Relaxed structures from a DFT study of these cases:
- an O vacancy with added N near the interface of amorphous Al2O3 on bixbyite In2O3(001)
- an O vacancy near the interface of amorphous Al2O3 on bixbyite In2O3(001)

They can include metastable forms and reference structures, such as a clean host or a free molecule. Learned potentials proposed many of the starting structures, and made any amorphous part.

A periodic cell (Al44In48NO137, charge +2, net moment 3 μB), relaxed in r2SCAN:
230
Lattice="10.1571 0 0 0 10.1571 0 0 0 26.5713" pbc="T T T"
O 6.695 4.12 0.058
O 2.121 4.543 0.16
O 3.898 9.351 0.317
In 0.182 4.952 0.988
In 2.636 7.721 0.958
In 0.216 9.793 1.058
In 7.955 2.711 1.155
In 2.751 2.769 1.173
In 5.3 5.403 1.164
In 7.62 7.715 1.169
In 5.265 0.5 1.282
O 9.325 1.224 2.07
O 1.215 6.408 2.114
O 6.326 9.073 2.133
O 4.255 3.979 2.199
O 3.999 6.753 2.311
O 1.725 9.133 2.41
O 3.67 1.302 2.544
O 8.818 4.152 2.47
O 6.76 6.287 2.493
O 9.09 8.639 2.463
O 6.527 1.719 2.583
O 1.411 3.62 2.594
In 7.845 0.109 3.319
In 2.685 5.213 3.297
In 0.499 7.736 3.644
In 4.943 2.648 3.749
In 10.019 2.684 3.659
In 5.521 7.718 3.658
In 2.671 0.135 3.989
In 7.806 5.209 4.028
O 8.765 1.27 4.844
O 1.369 1.706 4.809
O 6.465 3.656 4.808
O 9.121 6.795 4.781
O 4.022 8.702 4.766
O 6.805 9.174 4.832
O 3.681 4.121 4.89
O 1.75 6.337 4.861
O 9.231 4.021 5.244
O 6.339 6.419 5.225
O 1.266 9.101 5.206
O 4.112 1.319 5.275
In 0.155 0.495 6.196
In 2.702 2.705 6.208
In 7.8 2.689 6.213
In 5.246 4.875 6.223
In 0.17 5.577 6.208
In 2.68 7.764 6.207
In 7.785 7.771 6.183
In 5.256 9.958 6.191
O 6.358 1.349 7.176
O 1.292 4.053 7.199
O 4.115 6.415 7.185
O 9.205 9.118 7.169
O 1.709 1.294 7.548
O 6.816 4.114 7.547
O 8.752 6.355 7.541
O 9.126 1.728 7.633
O 1.357 6.817 7.643
O 6.446 8.741 7.588
O 3.656 9.197 7.574
O 4.036 3.642 7.688
In 7.773 0.164 8.4
In 2.696 5.244 8.433
In 0.497 2.724 8.743
In 4.941 7.741 8.683
In 9.965 7.782 8.747
In 5.599 2.688 8.76
In 2.62 0.176 9.045
In 7.787 5.24 9.078
O 6.448 6.797 9.832
O 6.812 1.295 9.948
O 4.012 1.616 9.921
O 9.131 3.68 9.867
O 1.374 8.777 9.881
O 8.75 9.213 9.932
O 1.739 4.132 9.986
O 3.637 6.429 9.972
O 1.246 1.375 10.333
O 6.361 4.057 10.299
O 9.219 6.446 10.322
N 4.239 9.04 10.37
In 7.805 2.739 11.283
In 0.143 4.889 11.307
In 5.259 5.611 11.293
In 7.743 7.785 11.276
In 0.111 10.02 11.315
In 5.234 0.619 11.383
In 2.664 2.676 11.356
In 2.627 7.806 11.357
O 4.127 4.038 12.162
O 6.25 9.146 12.2
O 9.183 1.395 12.38
O 1.215 6.448 12.356
O 6.436 1.85 12.646
O 6.793 6.396 12.616
O 9.073 8.783 12.647
O 8.753 4.148 12.652
O 4.015 6.873 12.696
O 1.652 9.218 12.672
O 3.622 1.333 12.849
O 1.352 3.663 12.757
In 7.685 0.159 13.441
In 2.71 5.277 13.404
In 0.384 7.758 13.837
In 4.917 2.785 13.872
In 9.978 2.767 13.949
In 5.473 7.754 13.961
In 7.868 5.336 14.175
In 2.526 0.108 14.298
O 3.851 4.322 14.832
O 8.906 7.007 14.903
O 6.956 8.979 14.85
O 4.135 9.094 15.005
O 1.048 1.463 15.109
O 6.707 3.606 15.074
O 8.663 1.153 15.2
O 5.79 1.285 15.18
O 2.097 6.332 15.241
O 6.096 6.178 15.27
O 9.343 4.198 15.377
O 1.086 8.958 15.445
Al 7.241 2.039 15.79
Al 7.97 8.109 15.943
Al 4.748 0.212 16.075
Al 10.118 0.214 16.116
O 3.321 1.229 16.296
Al 5.998 4.753 16.256
Al 3.073 4.992 16.304
O 1.618 3.936 16.453
Al 1.698 7.364 16.675
Al 1.887 2.148 16.773
Al 0.058 4.812 16.772
O 9.1 9.093 16.921
O 4.615 4.116 17.157
O 0.155 6.543 17.252
O 7.015 7.648 17.346
O 7.451 4.897 17.376
O 5.619 9.994 17.525
O 0.585 1.133 17.556
O 7.305 2.119 17.55
O 3.008 6.264 17.596
O 1.416 8.587 17.992
Al 9.82 8.14 18.341
Al 7.998 3.517 18.434
O 9.769 3.992 18.387
Al 7.441 6.328 18.386
O 2.396 2.832 18.532
Al 5.845 8.44 18.486
Al 4.122 3.243 18.598
Al 6.508 0.883 18.704
O 4.159 8.23 18.956
O 5.931 6.524 19.243
Al 0.704 0.731 19.293
Al 3.758 6.428 19.301
Al 2.549 8.773 19.304
O 4.983 1.847 19.379
O 8.746 6.967 19.434
Al 1.067 3.601 19.485
O 6.808 9.442 19.574
O 9.712 9.53 19.626
O 6.887 3.964 19.713
O 4.173 4.6 19.712
O 2.401 0.299 19.777
O 7.684 1.483 20.017
O 2.156 7.262 20.119
O 0.25 2.194 20.23
Al 5.864 5.307 20.608
O 1.788 4.723 20.654
Al 8.204 9.885 20.651
Al 3.905 1.02 20.762
Al 6.473 2.587 20.902
O 4.351 6.361 21.2
Al 8.46 6.82 21.239
Al 1.502 6.319 21.448
O 3.065 2.432 21.536
Al 3.589 4.228 21.492
O 5.533 1.215 21.713
Al 9.283 2.307 21.656
O 5.405 3.939 21.784
O 7.178 5.761 21.753
O 7.863 8.42 21.791
O 3.7 9.495 21.76
O 9.114 0.567 22.046
O 9.947 6.155 21.962
O 7.758 3.028 22.07
Al 3.954 7.744 22.184
O 0.185 3.39 22.634
O 2.317 7.304 22.743
Al 1.881 2.798 22.928
O 1.451 0.924 22.971
Al 6.826 4.229 23.08
O 2.805 4.463 23.085
Al 2.903 10.133 23.193
Al 6.964 8.336 23.339
Al 10.114 0.05 23.404
Al 5.698 1.167 23.449
Al 9.872 4.978 23.391
O 5.216 7.833 23.481
O 0.054 8.537 23.944
O 6.89 10.037 23.997
O 4.092 0.873 24.128
O 6.169 2.708 24.124
O 8.31 4.707 24.131
O 5.906 5.344 24.253
O 0.848 5.811 24.503
O 7.86 7.33 24.454
Al 1.709 7.601 24.479
O 2.521 9.232 24.612
O 1.741 2.986 24.704
O 9.477 1.03 24.804
Al 2.466 4.772 24.946
Al 4.905 6.677 24.866
O 3.176 6.669 25.263
Al 7.893 0.393 25.389
Al 7.421 5.696 25.366
Al 9.384 7.761 25.388
Al 0.498 2.161 25.598
O 4.292 4.385 25.6
Al 3.232 0.366 25.74
Al 5.528 3.012 25.724
O 6.017 6.806 26.305
O 0.871 8.004 26.288
O 8.563 9.166 26.318
O 6.868 1.359 26.419
O 1.609 1.056 26.549
O 4.267 1.879 26.471
O 8.791 6.323 26.537
O 9.667 3.212 26.553

A periodic cell (Al44In48NO137, charge +1), relaxed in r2SCAN:
230
Lattice="10.1571 0 0 0 10.1571 0 0 0 26.5713" pbc="T T T"
O 6.622 4.083 0.062
O 2.023 4.523 0.168
O 3.889 9.409 0.321
In 2.653 7.732 0.927
In 0.129 4.95 1.028
In 7.909 2.69 1.133
In 0.211 9.791 1.066
In 2.731 2.776 1.188
In 5.313 5.409 1.194
In 7.606 7.722 1.154
In 5.282 0.534 1.253
O 9.322 1.223 2.078
O 1.206 6.413 2.117
O 6.316 9.079 2.13
O 4.224 3.999 2.203
O 3.997 6.769 2.307
O 1.727 9.134 2.406
O 3.667 1.316 2.534
O 8.779 4.136 2.467
O 6.768 6.3 2.5
O 9.08 8.636 2.464
O 6.514 1.729 2.607
O 1.388 3.623 2.614
In 7.835 0.111 3.32
In 2.67 5.227 3.3
In 0.494 7.742 3.647
In 10 2.672 3.664
In 5.516 7.736 3.656
In 4.929 2.661 3.754
In 2.671 0.14 3.983
In 7.801 5.214 4.038
O 1.363 1.705 4.822
O 6.454 3.67 4.814
O 9.114 6.798 4.789
O 4.013 8.709 4.762
O 6.797 9.18 4.839
O 8.76 1.266 4.852
O 3.668 4.132 4.885
O 1.742 6.346 4.866
O 9.226 4.024 5.242
O 6.331 6.43 5.22
O 1.262 9.105 5.205
O 4.106 1.323 5.269
In 0.162 0.494 6.215
In 2.7 2.705 6.216
In 7.793 2.693 6.217
In 5.233 4.901 6.227
In 0.167 5.577 6.215
In 2.679 7.768 6.217
In 7.768 7.773 6.198
In 5.248 9.961 6.199
O 6.352 1.36 7.17
O 1.284 4.046 7.202
O 4.115 6.449 7.197
O 9.194 9.119 7.169
O 6.818 4.128 7.545
O 8.748 6.359 7.543
O 3.642 9.222 7.549
O 1.729 1.286 7.581
O 9.13 1.728 7.633
O 4.043 3.668 7.65
O 1.352 6.811 7.644
O 6.425 8.742 7.604
In 7.76 0.164 8.398
In 2.699 5.237 8.44
In 9.966 7.788 8.747
In 0.501 2.713 8.761
In 5.594 2.717 8.758
In 4.894 7.782 8.762
In 2.694 0.202 9.098
In 7.787 5.247 9.085
O 6.45 6.806 9.835
O 6.811 1.302 9.932
O 4.005 1.781 9.905
O 9.126 3.678 9.869
O 1.355 8.788 9.864
O 8.743 9.217 9.933
O 1.71 4.13 9.986
O 3.649 6.337 9.979
O 6.375 4.064 10.303
O 9.22 6.448 10.323
N 4.164 9.138 10.345
O 1.255 1.377 10.356
In 5.199 0.595 11.321
In 7.801 2.729 11.277
In 0.149 4.897 11.309
In 5.26 5.603 11.289
In 2.698 7.827 11.312
In 7.74 7.782 11.275
In 0.122 10.014 11.307
In 2.669 2.703 11.357
O 4.141 4.04 12.189
O 6.248 9.118 12.206
O 1.241 6.454 12.34
O 9.184 1.39 12.38
O 6.421 1.82 12.622
O 6.807 6.375 12.616
O 9.075 8.785 12.643
O 8.762 4.136 12.653
O 4.029 6.868 12.706
O 1.657 9.208 12.668
O 1.362 3.675 12.774
O 3.608 1.345 12.859
In 7.672 0.157 13.422
In 2.729 5.288 13.404
In 0.401 7.758 13.809
In 4.92 2.776 13.855
In 9.987 2.758 13.94
In 5.487 7.752 13.945
In 7.881 5.331 14.17
In 2.537 0.101 14.28
O 3.887 4.339 14.845
O 8.925 7.007 14.892
O 6.965 8.98 14.853
O 4.142 9.09 15.007
O 1.058 1.453 15.111
O 6.718 3.598 15.068
O 8.671 1.144 15.195
O 5.797 1.282 15.18
O 2.103 6.319 15.248
O 6.123 6.185 15.275
O 9.353 4.188 15.379
O 1.097 8.943 15.446
Al 7.252 2.031 15.785
Al 7.98 8.099 15.934
Al 4.754 0.209 16.072
Al 10.127 0.204 16.108
Al 5.991 4.746 16.236
O 3.334 1.227 16.311
Al 3.081 4.99 16.306
O 1.631 3.927 16.456
Al 1.699 7.367 16.665
Al 1.895 2.137 16.772
Al 0.072 4.808 16.766
O 9.108 9.085 16.918
O 4.627 4.107 17.166
O 0.16 6.539 17.25
O 7.028 7.646 17.345
O 7.449 4.89 17.371
O 7.32 2.106 17.55
O 5.628 9.989 17.523
O 0.593 1.12 17.555
O 3.015 6.259 17.601
O 1.421 8.58 17.998
Al 9.824 8.133 18.339
Al 8.004 3.515 18.42
O 9.777 3.987 18.383
Al 7.447 6.322 18.38
O 2.403 2.821 18.536
Al 5.852 8.433 18.479
Al 4.129 3.23 18.601
Al 6.521 0.872 18.704
O 4.168 8.222 18.953
O 5.938 6.511 19.239
Al 0.711 0.715 19.29
Al 3.768 6.42 19.303
Al 2.559 8.762 19.306
O 4.993 1.834 19.387
O 8.752 6.964 19.429
Al 1.074 3.592 19.482
O 6.812 9.428 19.572
O 9.713 9.517 19.63
O 6.896 3.938 19.709
O 4.184 4.589 19.713
O 2.409 0.286 19.787
O 7.689 1.46 20.027
O 2.17 7.255 20.124
O 0.255 2.181 20.219
O 1.797 4.719 20.645
Al 5.878 5.289 20.601
Al 8.199 9.866 20.662
Al 3.919 1.008 20.773
Al 6.476 2.568 20.905
O 4.362 6.351 21.203
Al 8.474 6.821 21.236
O 3.077 2.429 21.535
Al 3.603 4.223 21.493
Al 1.526 6.313 21.456
Al 9.291 2.285 21.645
O 5.54 1.208 21.732
O 7.219 5.724 21.718
O 5.419 3.929 21.781
O 7.838 8.402 21.802
O 3.719 9.482 21.773
O 9.123 0.547 22.046
O 9.968 6.161 21.955
O 7.765 2.992 22.078
Al 3.976 7.727 22.216
O 0.192 3.389 22.6
O 2.332 7.303 22.756
O 1.454 0.928 22.946
Al 1.88 2.797 22.916
Al 6.874 4.219 23.069
O 2.794 4.47 23.077
Al 2.908 10.14 23.191
Al 10.128 0.043 23.406
Al 9.901 4.975 23.374
Al 6.928 8.3 23.363
Al 5.705 1.17 23.476
O 5.196 7.763 23.528
O 0.071 8.529 23.937
O 6.879 10.017 24.004
O 4.085 0.894 24.123
O 6.148 2.722 24.148
O 8.363 4.681 24.131
O 6.027 5.368 24.174
O 7.902 7.327 24.44
O 0.851 5.821 24.498
Al 1.716 7.636 24.488
O 2.491 9.281 24.62
O 1.714 2.991 24.691
O 9.481 1.014 24.804
Al 4.844 6.467 24.905
Al 2.418 4.776 24.973
Al 7.449 5.721 25.321
O 3.127 6.758 25.333
Al 7.906 0.341 25.395
Al 9.411 7.742 25.389
Al 0.477 2.169 25.606
Al 5.364 3.199 25.642
O 4.221 4.575 25.559
Al 3.223 0.409 25.739
O 6.027 6.761 26.289
O 0.866 8.021 26.297
O 8.586 9.124 26.312
O 4.255 1.955 26.439
O 6.926 1.222 26.499
O 8.792 6.31 26.536
O 1.599 1.084 26.559
O 9.63 3.209 26.554

A periodic cell (Al44In48NO137, charge +1, net moment 2 μB), relaxed in r2SCAN:
230
Lattice="10.1571 0 0 0 10.1571 0 0 0 26.5713" pbc="T T T"
O 6.51 4.059 0.101
O 1.977 4.539 0.255
O 3.893 9.489 0.335
In 2.695 7.784 0.932
In 0.23 9.843 1.048
In 7.89 2.715 1.091
In 0.1 4.986 1.055
In 7.614 7.771 1.129
In 5.306 0.588 1.23
In 2.72 2.808 1.219
In 5.361 5.453 1.245
O 9.328 1.256 2.068
O 1.219 6.456 2.124
O 6.319 9.111 2.125
O 4.22 4.051 2.216
O 4.024 6.818 2.334
O 1.741 9.184 2.403
O 3.683 1.353 2.537
O 8.758 4.151 2.457
O 6.809 6.355 2.513
O 9.093 8.674 2.453
O 6.524 1.759 2.604
O 1.394 3.656 2.667
In 7.839 0.134 3.291
In 2.675 5.267 3.291
In 9.992 2.688 3.64
In 0.509 7.781 3.629
In 4.937 2.686 3.739
In 5.537 7.774 3.661
In 2.688 0.166 3.976
In 7.814 5.235 4.033
O 8.753 1.278 4.841
O 1.362 1.714 4.792
O 6.46 3.687 4.809
O 9.137 6.819 4.775
O 4.036 8.739 4.8
O 6.818 9.206 4.843
O 3.68 4.158 4.891
O 1.765 6.374 4.873
O 9.229 4.036 5.238
O 6.346 6.448 5.228
O 1.288 9.119 5.213
O 4.12 1.344 5.282
In 0.15 0.506 6.165
In 2.693 2.735 6.172
In 7.794 2.697 6.188
In 5.242 4.905 6.209
In 0.188 5.596 6.181
In 2.703 7.787 6.218
In 7.799 7.786 6.174
In 5.261 9.972 6.202
O 6.363 1.354 7.189
O 1.292 4.077 7.191
O 4.135 6.439 7.199
O 9.226 9.128 7.173
O 1.694 1.321 7.511
O 6.811 4.112 7.535
O 8.777 6.359 7.53
O 9.111 1.738 7.627
O 1.386 6.832 7.647
O 6.469 8.743 7.604
O 4.03 3.66 7.675
O 3.703 9.196 7.671
In 7.785 0.164 8.39
In 2.711 5.256 8.428
In 0.492 2.743 8.705
In 5.589 2.697 8.722
In 4.981 7.73 8.718
In 10.003 7.787 8.723
In 2.581 0.21 8.999
In 7.819 5.2 9.034
O 6.487 6.7 9.809
O 3.967 1.628 9.873
O 9.134 3.665 9.867
O 1.445 8.78 9.9
O 8.763 9.196 9.929
O 6.797 1.269 9.972
O 1.735 4.139 9.981
O 3.658 6.405 9.989
O 1.219 1.384 10.314
O 6.368 3.996 10.313
O 9.264 6.434 10.296
N 4.675 8.819 10.725
In 7.782 7.7 11.208
In 2.638 2.685 11.327
In 7.827 2.708 11.276
In 0.15 4.882 11.293
In 5.254 5.551 11.278
In 0.121 10.01 11.29
In 5.183 0.81 11.357
In 2.669 7.785 11.366
O 5.716 8.848 11.668
O 4.162 3.958 12.182
O 9.23 1.397 12.403
O 1.201 6.435 12.374
O 8.732 4.142 12.637
O 6.758 6.438 12.623
O 8.985 8.793 12.614
O 6.489 1.724 12.708
O 1.344 3.647 12.746
O 3.989 6.778 12.732
O 1.623 9.193 12.675
O 3.621 1.297 12.846
In 2.684 5.229 13.413
In 7.788 0.188 13.512
In 0.35 7.748 13.816
In 4.897 2.725 13.934
In 9.999 2.773 13.952
In 5.376 7.621 14.047
In 7.843 5.317 14.153
In 2.517 0.064 14.304
O 6.926 8.905 14.725
O 3.77 4.219 14.835
O 8.872 7 14.87
O 4.119 9.03 15.026
O 1.03 1.424 15.096
O 6.691 3.552 15.1
O 5.786 1.213 15.233
O 8.656 1.12 15.253
O 9.306 4.187 15.344
O 6.075 6.094 15.283
O 2.148 6.299 15.262
O 1.067 8.921 15.441
Al 7.221 1.996 15.828
Al 7.944 8.099 15.923
Al 4.732 0.135 16.119
Al 10.127 0.175 16.127
O 3.308 1.171 16.247
Al 6.031 4.705 16.312
Al 3.034 4.92 16.312
O 1.562 3.875 16.41
Al 1.889 2.104 16.749
Al 0.019 4.776 16.747
Al 1.664 7.283 16.696
O 9.086 9.069 16.911
O 4.613 4.073 17.134
O 0.088 6.509 17.192
O 7.016 7.602 17.323
O 7.472 4.866 17.407
O 0.613 1.082 17.551
O 7.277 2.066 17.576
O 5.565 9.887 17.582
O 2.831 6.109 17.66
O 1.441 8.508 18.018
O 9.753 3.934 18.336
Al 7.578 6.334 18.388
Al 9.841 8.148 18.363
O 2.43 2.791 18.466
Al 7.995 3.458 18.454
Al 4.154 3.196 18.587
Al 5.828 8.289 18.587
Al 6.488 0.808 18.735
O 4.115 8.002 18.971
Al 0.741 0.715 19.297
O 4.982 1.794 19.372
Al 1.086 3.6 19.379
Al 3.342 6.222 19.419
O 6.188 6.589 19.377
O 8.881 6.967 19.438
Al 2.575 8.722 19.36
O 6.804 9.397 19.601
O 9.721 9.544 19.604
O 6.903 3.909 19.726
O 4.274 4.566 19.671
O 2.439 0.275 19.767
O 7.697 1.448 20.03
O 0.292 2.203 20.185
O 1.873 4.89 20.27
O 2.084 7.331 20.302
Al 5.937 5.324 20.598
Al 8.222 9.843 20.667
Al 3.93 1.015 20.782
Al 6.496 2.575 20.933
O 4.289 6.284 21.209
Al 8.567 6.795 21.256
Al 3.699 4.249 21.44
O 3.104 2.489 21.509
Al 9.285 2.281 21.599
O 5.542 1.233 21.734
O 7.308 5.689 21.723
Al 1.658 6.18 21.654
O 5.453 3.956 21.798
O 7.898 8.381 21.797
O 3.74 9.509 21.767
O 9.172 0.546 22.017
O 10.048 6.126 22.003
O 7.774 2.966 22.102
Al 3.997 7.735 22.2
O 0.167 3.405 22.523
O 2.511 4.691 22.71
Al 1.845 2.866 22.827
O 1.497 0.983 22.931
O 2.406 7.368 22.863
Al 6.942 4.25 23.087
Al 2.938 0.007 23.202
Al 6.952 8.304 23.348
Al 0.015 0.083 23.398
Al 9.956 4.971 23.412
Al 5.74 1.196 23.482
O 5.226 7.759 23.489
O 0.118 8.579 23.945
O 6.914 10.034 23.976
O 4.116 0.935 24.116
O 6.175 2.745 24.156
O 8.433 4.678 24.17
O 6.129 5.413 24.16
O 7.959 7.38 24.433
Al 1.763 7.722 24.543
O 1.692 3.15 24.605
O 0.864 5.884 24.559
O 2.498 9.371 24.658
O 9.51 1.069 24.775
Al 4.842 6.381 24.887
Al 2.346 4.881 25.137
O 4.127 4.607 25.306
Al 7.492 5.799 25.268
Al 7.942 0.367 25.368
O 3.147 6.833 25.442
Al 9.457 7.781 25.387
Al 0.489 2.262 25.57
Al 5.287 3.293 25.569
Al 3.244 0.492 25.745
O 6.032 6.758 26.284
O 0.888 8.085 26.318
O 8.623 9.161 26.298
O 4.241 2.028 26.425
O 1.612 1.184 26.527
O 6.958 1.194 26.503
O 9.611 3.247 26.541
O 8.804 6.352 26.538

A periodic cell (Al44In48NO137, charge -1), relaxed in r2SCAN:
230
Lattice="10.1571 0 0 0 10.1571 0 0 0 26.5713" pbc="T T T"
O 6.497 4.03 0.113
O 1.956 4.506 0.245
O 3.884 9.467 0.337
In 2.675 7.765 0.948
In 7.877 2.69 1.12
In 0.09 4.951 1.083
In 7.609 7.75 1.14
In 0.212 9.828 1.063
In 2.708 2.789 1.231
In 5.288 0.57 1.25
In 5.351 5.43 1.252
O 9.317 1.24 2.084
O 1.201 6.437 2.129
O 6.316 9.095 2.116
O 4.204 4.028 2.217
O 4.009 6.783 2.313
O 1.722 9.168 2.393
O 3.658 1.338 2.533
O 8.739 4.133 2.476
O 6.798 6.334 2.513
O 9.079 8.656 2.458
O 6.503 1.741 2.617
O 1.364 3.637 2.667
In 7.83 0.121 3.327
In 2.659 5.244 3.318
In 9.98 2.673 3.693
In 0.482 7.759 3.653
In 5.525 7.76 3.661
In 4.917 2.681 3.768
In 2.663 0.152 3.99
In 7.793 5.223 4.066
O 3.995 8.717 4.703
O 1.354 1.705 4.832
O 6.446 3.68 4.823
O 9.105 6.808 4.795
O 6.791 9.187 4.836
O 8.748 1.271 4.861
O 3.658 4.142 4.895
O 1.73 6.357 4.87
O 6.319 6.437 5.221
O 1.241 9.112 5.187
O 4.1 1.337 5.256
O 9.211 4.031 5.255
In 0.165 0.492 6.24
In 2.692 2.698 6.24
In 7.776 2.694 6.24
In 0.163 5.583 6.234
In 2.679 7.776 6.214
In 7.753 7.777 6.216
In 5.223 9.961 6.202
In 5.219 4.913 6.252
O 6.332 1.365 7.168
O 1.27 4.041 7.204
O 4.11 6.457 7.209
O 9.184 9.116 7.168
O 3.617 9.235 7.443
O 8.731 6.353 7.547
O 1.723 1.277 7.596
O 9.119 1.725 7.635
O 4.033 3.672 7.646
O 6.804 4.129 7.555
O 1.337 6.812 7.638
O 6.412 8.745 7.599
In 7.738 0.161 8.401
In 2.689 5.242 8.446
In 0.502 2.693 8.781
In 5.572 2.718 8.788
In 4.852 7.842 8.796
In 9.941 7.779 8.768
In 2.709 0.16 9.124
In 7.771 5.245 9.104
O 6.429 6.809 9.827
O 6.806 1.297 9.931
O 4.016 1.843 9.932
O 9.114 3.66 9.872
O 1.266 8.746 9.897
O 8.686 9.21 9.934
O 1.698 4.126 9.985
O 3.634 6.315 9.987
O 6.379 4.066 10.317
O 9.191 6.429 10.336
N 4.084 9.175 10.292
O 1.239 1.37 10.37
In 5.183 0.497 11.298
In 7.783 2.704 11.284
In 0.147 4.888 11.306
In 5.246 5.606 11.279
In 7.712 7.789 11.277
In 2.73 7.87 11.296
In 0.114 9.986 11.297
In 2.68 2.687 11.354
O 4.147 4.037 12.193
O 1.249 6.438 12.34
O 6.308 9.116 12.277
O 9.178 1.366 12.392
O 6.409 1.792 12.628
O 8.761 4.113 12.647
O 6.809 6.352 12.611
O 9.09 8.759 12.644
O 4.039 6.867 12.715
O 1.656 9.198 12.693
O 1.363 3.659 12.769
O 3.599 1.327 12.882
In 7.677 0.124 13.434
In 2.745 5.282 13.38
In 4.922 2.741 13.845
In 0.403 7.744 13.788
In 9.996 2.727 13.918
In 5.525 7.758 13.928
In 7.882 5.317 14.149
In 2.567 0.066 14.282
O 3.849 4.279 14.831
O 8.928 6.989 14.888
O 6.976 8.98 14.921
O 4.153 9.039 15.024
O 1.069 1.413 15.103
O 6.727 3.573 15.084
O 8.685 1.125 15.217
O 5.793 1.253 15.221
O 9.351 4.167 15.348
O 6.129 6.167 15.271
O 2.12 6.282 15.258
O 1.107 8.895 15.469
Al 7.253 2.001 15.787
Al 8.001 8.074 15.959
Al 4.779 0.137 16.1
Al 10.137 0.174 16.102
Al 6.019 4.741 16.24
O 3.35 1.164 16.312
Al 3.059 4.945 16.286
O 1.613 3.874 16.441
Al 1.916 2.087 16.734
Al 0.068 4.785 16.724
Al 1.673 7.335 16.652
O 9.137 9.063 16.943
O 4.64 4.094 17.135
O 0.125 6.514 17.221
O 7.459 4.874 17.392
O 7.072 7.608 17.377
O 0.625 1.081 17.546
O 7.311 2.056 17.561
O 2.875 6.143 17.64
O 5.582 9.893 17.596
O 1.467 8.513 18.037
O 9.767 3.942 18.325
Al 8.002 3.477 18.404
Al 7.586 6.312 18.404
Al 9.87 8.121 18.364
O 2.451 2.768 18.49
Al 4.171 3.193 18.558
Al 5.862 8.299 18.579
Al 6.524 0.808 18.716
O 4.152 8.01 19.001
Al 0.758 0.694 19.276
O 5.023 1.814 19.39
Al 1.093 3.579 19.361
Al 3.405 6.24 19.386
O 6.198 6.58 19.399
Al 2.599 8.713 19.363
O 8.896 6.941 19.458
O 6.822 9.4 19.612
O 9.747 9.521 19.626
O 6.938 3.9 19.723
O 4.284 4.561 19.66
O 2.46 0.264 19.778
O 7.727 1.435 20.048
O 0.301 2.18 20.174
O 1.877 4.843 20.297
O 2.116 7.304 20.295
Al 5.945 5.3 20.596
Al 8.241 9.823 20.666
Al 3.938 1.01 20.773
Al 6.489 2.556 20.911
O 4.299 6.262 21.218
Al 8.567 6.773 21.256
Al 3.68 4.238 21.417
O 3.106 2.469 21.52
Al 9.26 2.258 21.557
Al 1.663 6.156 21.637
O 5.542 1.212 21.737
O 7.309 5.667 21.736
O 5.445 3.935 21.786
O 7.901 8.361 21.805
O 3.744 9.49 21.775
O 9.17 0.53 22.025
O 10.052 6.11 22.004
O 7.757 2.94 22.106
Al 3.994 7.715 22.197
O 0.149 3.381 22.504
O 2.512 4.67 22.722
Al 1.83 2.849 22.815
O 1.495 0.965 22.94
O 2.399 7.348 22.858
Al 6.936 4.229 23.082
Al 2.939 10.15 23.201
Al 6.949 8.285 23.347
Al 0.009 0.073 23.402
Al 9.953 4.946 23.402
Al 5.739 1.181 23.48
O 5.223 7.738 23.491
O 0.112 8.566 23.948
O 6.909 10.015 23.982
O 4.116 0.914 24.121
O 6.168 2.726 24.163
O 8.43 4.66 24.169
O 6.124 5.388 24.162
O 7.954 7.362 24.435
Al 1.758 7.701 24.538
O 1.665 3.136 24.595
O 0.853 5.867 24.556
O 2.498 9.349 24.654
O 9.499 1.052 24.782
Al 4.835 6.354 24.889
Al 2.335 4.861 25.129
O 4.118 4.581 25.31
Al 7.488 5.782 25.267
Al 7.933 0.35 25.377
O 3.139 6.806 25.435
Al 9.454 7.761 25.391
Al 0.476 2.248 25.576
Al 5.279 3.267 25.578
Al 3.237 0.471 25.749
O 6.026 6.731 26.281
O 0.884 8.065 26.313
O 8.618 9.142 26.3
O 4.23 2.006 26.427
O 1.602 1.166 26.523
O 6.948 1.175 26.512
O 8.796 6.333 26.54
O 9.592 3.223 26.551
